Relaxed crystal structures

HfZr4C4 (I4/m), relaxed in r2SCAN:
{"group": "I4/m", "cell": {"a": 7.446, "c": 4.696}, "sites": [["Hf", "2a", 0, 0, 0], ["Zr", "8h", 0.1883, 0.3904, 0], ["C", "8h", 0.0964, 0.705, 0]]}

HfZr4C4 (C2/m), relaxed in r2SCAN:
{"group": "C2/m", "cell": {"a": 11.003, "b": 3.336, "c": 8.158, "beta": 119.73}, "sites": [["Hf", "2c", 0, 0, 0.5], ["Zr", "4i", 0.2037, 0, 0.3105], ["Zr", "4i", 0.3935, 0, 0.111], ["C", "4i", 0.7999, 0, 0.1973], ["C", "4i", 0.3993, 0, 0.5987]]}

Zr5Al2C3 (R-3m), relaxed in r2SCAN:
{"group": "R-3m", "cell": {"a": 3.329, "c": 51.759}, "sites": [["Zr", "3a", 0, 0, 0], ["Zr", "6c", 0, 0, 0.1911], ["Zr", "6c", 0, 0, 0.2831], ["Al", "6c", 0, 0, 0.0964], ["C", "3b", 0, 0, 0.5], ["C", "6c", 0, 0, 0.3607]]}

Zr2Nb2C3 (C2/m), relaxed in r2SCAN:
{"group": "C2/m", "cell": {"a": 10.967, "b": 3.273, "c": 5.547, "beta": 104.03}, "sites": [["Zr", "4i", 0.3804, 0, 0.1378], ["Nb", "4i", 0.1404, 0, 0.3539], ["C", "2a", 0, 0, 0], ["C", "4i", 0.2509, 0, 0.7458]]}

Zr2Nb2C3 (R-3m), relaxed in r2SCAN:
{"group": "R-3m", "cell": {"a": 3.248, "c": 31.136}, "sites": [["Zr", "6c", 0, 0, 0.2902], ["Nb", "6c", 0, 0, 0.127], ["C", "3a", 0, 0, 0], ["C", "6c", 0, 0, 0.4239]]}

Zr6C5O (C2/m), relaxed in r2SCAN:
{"group": "C2/m", "cell": {"a": 5.75, "b": 9.955, "c": 5.75, "beta": 109.55}, "sites": [["Zr", "4i", 0.2447, 0, 0.7567], ["Zr", "8j", 0.2457, 0.1701, 0.2474], ["C", "2a", 0, 0, 0], ["C", "4g", 0, 0.3326, 0], ["C", "4h", 0, 0.1672, 0.5], ["O", "2d", 0, 0.5, 0.5]]}
